Relaxed structures: Fm-3m Li2O(111) on I4/mmm Bi2O2Se(101)

8 cells of Li2O(111) on 3 of Bi2O2Se(101), with [10-1] along [1-1-1]; the film is strained by +3.8% and −0.2% in the plane and −0.7% along its normal. The learned potential PET-MAD placed the film on the substrate, for up to three pairs of terminations. DFT then relaxed up to 6 Å on each side of the interface, with the rest of the substrate held and the rest of the film rigid, and the same atoms of each slab alone.

The interface (36 Bi, 112 Li, 92 O and 18 Se atoms), relaxed in r2SCAN+rVV10:
258
Lattice="1.9422 6.4131 0 -9.7112 6.4131 0 0 0 53.76" pbc="T T F"
Bi -0.015 1.358 7.184
Bi -5.842 7.771 7.184
Bi -1.958 7.771 7.184
O -1.944 2.594 7.36
O -7.77 9.007 7.36
O -3.886 9.007 7.36
Se -7.763 5.837 8.284
Se -3.879 5.837 8.284
Se 0.006 5.837 8.284
O -0.001 2.232 9.163
O -5.827 8.645 9.163
O -1.943 8.645 9.163
Bi -1.945 3.426 9.373
Bi -7.772 9.839 9.373
Bi -3.887 9.839 9.373
Bi -0.001 0.46 10.759
Bi -5.828 6.873 10.759
Bi -1.943 6.873 10.759
O -1.942 1.754 11.043
O -7.769 8.167 11.043
O -3.884 8.167 11.043
Se -3.884 4.706 11.964
Se 0 4.706 11.964
Se -5.827 11.119 11.964
O 0 1.205 12.89
O -5.827 7.618 12.89
O -1.942 7.618 12.89
Bi -1.942 2.407 13.272
Bi -7.769 8.82 13.272
Bi -3.885 8.82 13.272
Bi -5.827 5.828 14.359
Bi -1.942 5.828 14.359
Bi -7.769 12.241 14.359
O -7.769 7.03 14.741
O -3.885 7.03 14.741
O 0 7.03 14.741
Se -3.885 3.529 15.666
Se 0 3.529 15.666
Se -5.827 9.942 15.666
O 0 0.029 16.592
O -5.827 6.442 16.592
O -1.942 6.442 16.592
Bi -7.769 7.644 16.974
Bi -3.884 7.644 16.974
Bi 0 7.644 16.974
Bi -5.827 4.652 18.061
Bi -1.942 4.652 18.061
Bi -7.769 11.065 18.061
O -7.769 5.854 18.443
O -3.884 5.854 18.443
O 0 5.854 18.443
Se 0 2.353 19.368
Se -5.827 8.766 19.368
Se -1.942 8.766 19.368
O -5.827 5.265 20.294
O -1.942 5.265 20.294
O -7.769 11.678 20.294
Bi -7.769 6.467 20.676
Bi -3.885 6.467 20.676
Bi 0 6.467 20.676
Bi -1.942 3.475 21.763
Bi -7.769 9.888 21.763
Bi -3.885 9.888 21.763
O -3.884 4.677 22.145
O 0 4.677 22.145
O -5.827 11.09 22.145
Se 0.032 1.177 23.046
Se -1.953 7.582 23.035
Se -5.814 7.586 23.07
O -5.816 4.121 23.996
O -1.947 4.149 23.966
O -7.778 10.546 23.971
Bi -7.777 5.346 24.276
Bi -3.854 5.349 24.277
Bi -0.048 5.361 24.287
Bi -7.834 8.814 25.526
Bi -3.889 8.813 25.628
Bi -2.002 2.318 25.708
O 0.015 3.614 25.808
O -5.854 9.976 25.804
O -3.873 3.601 25.869
Se -9.666 6.549 26.784
Se -5.755 6.536 26.889
Se -1.887 6.585 26.858
O -7.796 9.547 27.692
O -3.938 9.66 27.732
O -1.742 2.971 27.761
Bi -0.066 4.304 27.913
Bi -4.151 4.59 27.883
Bi -6.005 10.865 27.856
Li -1.671 1.702 29.214
Li -8.936 6.691 29.337
Li -5.574 6.887 29.533
Li -2.422 7.342 29.527
Li -7.687 9.013 29.556
Li -4.327 9.597 29.643
O -6.186 10.295 30.205
O 0.361 3.383 30.349
Li -3.19 4.216 30.25
O -5.043 4.768 30.27
Li -0.176 5.233 30.335
O -7.351 7.258 30.327
O 1.172 6.527 30.412
O -4.129 7.932 30.449
O -2.936 2.391 30.512
O -1.953 5.606 30.488
Li -6.927 5.362 30.802
Li -7.853 11.062 30.858
Li -1.405 3.457 31.037
Li -3.742 6.208 31.041
Li -5.909 8.521 31.019
Li -0.619 7.11 31.135
Li -9.167 7.896 31.062
Li -2.742 9.142 31.089
Li -5.124 4.785 32.277
Li 1.249 6.435 32.34
Li -7.305 7.19 32.266
Li -6.238 10.409 32.334
Li 0.383 3.323 32.361
Li -1.935 5.566 32.362
Li -4.151 7.982 32.385
Li -2.897 2.437 32.452
O -6.861 5.332 32.941
O -1.475 3.732 33.001
O -3.721 6.119 33.01
O -0.535 6.951 33.038
O -9.027 7.792 32.992
O -5.888 8.552 32.989
O -2.739 9.346 33.015
O -8.011 10.992 32.963
Li -1.063 1.89 33.647
Li -8.616 5.881 33.63
Li -5.502 6.655 33.631
Li -7.628 9.066 33.644
Li -3.318 4.298 33.66
Li -0.12 5.108 33.66
Li -2.324 7.46 33.652
Li -4.493 9.885 33.652
Li -1.489 3.739 34.955
Li -6.83 5.343 34.955
Li -3.674 6.144 34.955
Li -0.518 6.946 34.955
Li -9.016 7.748 34.955
Li -5.859 8.549 34.955
Li -2.703 9.351 34.955
Li -8.044 10.954 34.955
O -1.085 1.869 35.609
O -3.27 4.274 35.609
O -0.114 5.075 35.609
O -8.611 5.877 35.609
O -5.455 6.679 35.609
O -2.299 7.48 35.609
O -7.64 9.084 35.609
O -4.484 9.885 35.609
Li -2.865 2.403 36.263
Li 0.291 3.205 36.263
Li -5.05 4.808 36.263
Li -1.894 5.61 36.263
Li 1.262 6.412 36.263
Li -7.235 7.213 36.263
Li -4.079 8.015 36.263
Li -6.264 10.42 36.263
Li -1.085 1.869 37.572
Li -3.27 4.274 37.572
Li -0.114 5.075 37.572
Li -8.611 5.877 37.572
Li -5.455 6.679 37.572
Li -2.299 7.48 37.572
Li -7.64 9.084 37.572
Li -4.484 9.885 37.572
O -2.865 2.403 38.226
O 0.291 3.205 38.226
O -5.05 4.808 38.226
O -1.894 5.61 38.226
O 1.262 6.412 38.226
O -7.235 7.213 38.226
O -4.079 8.015 38.226
O -6.264 10.42 38.226
Li -1.489 3.739 38.881
Li -6.83 5.343 38.881
Li -3.674 6.144 38.881
Li -0.518 6.946 38.881
Li -9.016 7.748 38.881
Li -5.859 8.549 38.881
Li -2.703 9.351 38.881
Li -8.044 10.954 38.881
Li -2.865 2.403 40.189
Li 0.291 3.205 40.189
Li -5.05 4.808 40.189
Li -1.894 5.61 40.189
Li 1.262 6.412 40.189
Li -7.235 7.213 40.189
Li -4.079 8.015 40.189
Li -6.264 10.42 40.189
O -1.489 3.739 40.844
O -6.83 5.343 40.844
O -3.674 6.144 40.844
O -0.518 6.946 40.844
O -9.016 7.748 40.844
O -5.859 8.549 40.844
O -2.703 9.351 40.844
O -8.044 10.954 40.844
Li -1.085 1.869 41.498
Li -3.27 4.274 41.498
Li -0.114 5.075 41.498
Li -8.611 5.877 41.498
Li -5.455 6.679 41.498
Li -2.299 7.48 41.498
Li -7.64 9.084 41.498
Li -4.484 9.885 41.498
Li -1.476 3.735 42.793
Li -6.818 5.338 42.793
Li -3.662 6.14 42.793
Li -0.505 6.942 42.793
Li -9.003 7.743 42.793
Li -5.847 8.545 42.793
Li -2.69 9.347 42.793
Li -8.032 10.95 42.793
O -1.064 1.865 43.436
O -3.249 4.27 43.436
O -0.093 5.072 43.436
O -8.59 5.873 43.436
O -5.434 6.675 43.436
O -2.278 7.476 43.436
O -7.619 9.08 43.436
O -4.463 9.881 43.436
Li -2.846 2.396 44.084
Li 0.311 3.197 44.084
Li -5.031 4.801 44.084
Li -1.874 5.602 44.084
Li 1.282 6.404 44.084
Li -7.216 7.206 44.084
Li -4.059 8.007 44.084
Li -6.244 10.412 44.084
Li -1.05 1.862 45.384
Li -3.235 4.267 45.384
Li -0.079 5.068 45.384
Li -8.576 5.87 45.384
Li -5.42 6.671 45.384
Li -2.264 7.473 45.384
Li -7.605 9.076 45.384
Li -4.449 9.878 45.384
O -2.827 2.392 46.037
O 0.329 3.193 46.037
O -5.012 4.797 46.037
O -1.856 5.598 46.037
O 1.3 6.4 46.037
O -7.197 7.202 46.037
O -4.041 8.003 46.037
O -6.226 10.408 46.037
Li -1.438 3.724 46.651
Li -6.779 5.328 46.651
Li -3.623 6.129 46.651
Li -0.467 6.931 46.651
Li -8.964 7.733 46.651
Li -5.808 8.534 46.651
Li -2.652 9.336 46.651
Li -7.993 10.939 46.651

The strained slab of Fm-3m Li2O(111) alone (112 Li and 56 O atoms), relaxed in r2SCAN+rVV10:
168
Lattice="1.9422 6.4131 0 -9.7112 6.4131 0 0 0 30.24" pbc="T T F"
Li -1.138 1.878 6.694
Li -3.323 4.283 6.694
Li -0.167 5.084 6.694
Li -8.664 5.886 6.694
Li -5.508 6.688 6.694
Li -2.352 7.489 6.694
Li -7.693 9.093 6.694
Li -4.537 9.894 6.694
O -2.902 2.408 7.309
O 0.254 3.21 7.309
O -5.087 4.813 7.309
O -1.931 5.615 7.309
O 1.225 6.416 7.309
O -7.272 7.218 7.309
O -4.116 8.02 7.309
O -6.301 10.425 7.309
Li -1.522 3.744 7.963
Li -6.864 5.347 7.963
Li -3.708 6.149 7.963
Li -0.551 6.951 7.963
Li -9.049 7.752 7.963
Li -5.892 8.554 7.963
Li -2.736 9.355 7.963
Li -8.078 10.959 7.963
Li -2.887 2.405 9.261
Li 0.269 3.207 9.261
Li -5.072 4.81 9.261
Li -1.916 5.612 9.261
Li 1.24 6.414 9.261
Li -7.257 7.215 9.261
Li -4.101 8.017 9.261
Li -6.286 10.422 9.261
O -1.505 3.74 9.911
O -6.846 5.343 9.911
O -3.69 6.145 9.911
O -0.534 6.946 9.911
O -9.031 7.748 9.911
O -5.875 8.55 9.911
O -2.719 9.351 9.911
O -8.06 10.955 9.911
Li -1.098 1.869 10.554
Li -3.284 4.274 10.554
Li -0.127 5.076 10.554
Li -8.625 5.877 10.554
Li -5.468 6.679 10.554
Li -2.312 7.481 10.554
Li -7.653 9.084 10.554
Li -4.497 9.886 10.554
Li -1.491 3.737 11.849
Li -6.832 5.34 11.849
Li -3.676 6.142 11.849
Li -0.52 6.944 11.849
Li -9.018 7.745 11.849
Li -5.861 8.547 11.849
Li -2.705 9.348 11.849
Li -8.046 10.952 11.849
O -1.087 1.866 12.504
O -3.272 4.271 12.504
O -0.115 5.073 12.504
O -8.613 5.875 12.504
O -5.457 6.676 12.504
O -2.3 7.478 12.504
O -7.642 9.081 12.504
O -4.485 9.883 12.504
Li -2.867 2.401 13.158
Li 0.289 3.203 13.158
Li -5.052 4.806 13.158
Li -1.896 5.607 13.158
Li 1.26 6.409 13.158
Li -7.237 7.211 13.158
Li -4.081 8.012 13.158
Li -6.266 10.417 13.158
Li -1.087 1.866 14.467
Li -3.272 4.271 14.467
Li -0.115 5.073 14.467
Li -8.613 5.875 14.467
Li -5.457 6.676 14.467
Li -2.3 7.478 14.467
Li -7.642 9.081 14.467
Li -4.485 9.883 14.467
O -2.867 2.401 15.121
O 0.289 3.203 15.121
O -5.052 4.806 15.121
O -1.896 5.607 15.121
O 1.26 6.409 15.121
O -7.237 7.211 15.121
O -4.081 8.012 15.121
O -6.266 10.417 15.121
Li -1.491 3.737 15.776
Li -6.832 5.34 15.776
Li -3.676 6.142 15.776
Li -0.52 6.944 15.776
Li -9.018 7.745 15.776
Li -5.861 8.547 15.776
Li -2.705 9.348 15.776
Li -8.046 10.952 15.776
Li -2.867 2.401 17.084
Li 0.289 3.203 17.084
Li -5.052 4.806 17.084
Li -1.896 5.607 17.084
Li 1.26 6.409 17.084
Li -7.237 7.211 17.084
Li -4.081 8.012 17.084
Li -6.266 10.417 17.084
O -1.491 3.737 17.739
O -6.832 5.34 17.739
O -3.676 6.142 17.739
O -0.52 6.944 17.739
O -9.018 7.745 17.739
O -5.861 8.547 17.739
O -2.705 9.348 17.739
O -8.046 10.952 17.739
Li -1.087 1.866 18.393
Li -3.272 4.271 18.393
Li -0.115 5.073 18.393
Li -8.613 5.875 18.393
Li -5.457 6.676 18.393
Li -2.3 7.478 18.393
Li -7.642 9.081 18.393
Li -4.485 9.883 18.393
Li -1.478 3.733 19.687
Li -6.82 5.336 19.687
Li -3.663 6.138 19.687
Li -0.507 6.939 19.687
Li -9.005 7.741 19.687
Li -5.848 8.543 19.687
Li -2.692 9.344 19.687
Li -8.034 10.947 19.687
O -1.066 1.863 20.331
O -3.251 4.267 20.331
O -0.095 5.069 20.331
O -8.592 5.871 20.331
O -5.436 6.672 20.331
O -2.28 7.474 20.331
O -7.621 9.077 20.331
O -4.465 9.879 20.331
Li -2.847 2.393 20.979
Li 0.309 3.195 20.979
Li -5.032 4.798 20.979
Li -1.876 5.6 20.979
Li 1.28 6.401 20.979
Li -7.217 7.203 20.979
Li -4.061 8.005 20.979
Li -6.246 10.41 20.979
Li -1.052 1.859 22.279
Li -3.237 4.264 22.279
Li -0.081 5.066 22.279
Li -8.578 5.867 22.279
Li -5.422 6.669 22.279
Li -2.266 7.471 22.279
Li -7.607 9.074 22.279
Li -4.451 9.876 22.279
O -2.829 2.389 22.932
O 0.327 3.191 22.932
O -5.014 4.794 22.932
O -1.858 5.596 22.932
O 1.298 6.398 22.932
O -7.199 7.199 22.932
O -4.043 8.001 22.932
O -6.228 10.406 22.932
Li -1.44 3.722 23.546
Li -6.781 5.325 23.546
Li -3.625 6.127 23.546
Li -0.469 6.928 23.546
Li -8.966 7.73 23.546
Li -5.81 8.532 23.546
Li -2.654 9.333 23.546
Li -7.995 10.937 23.546
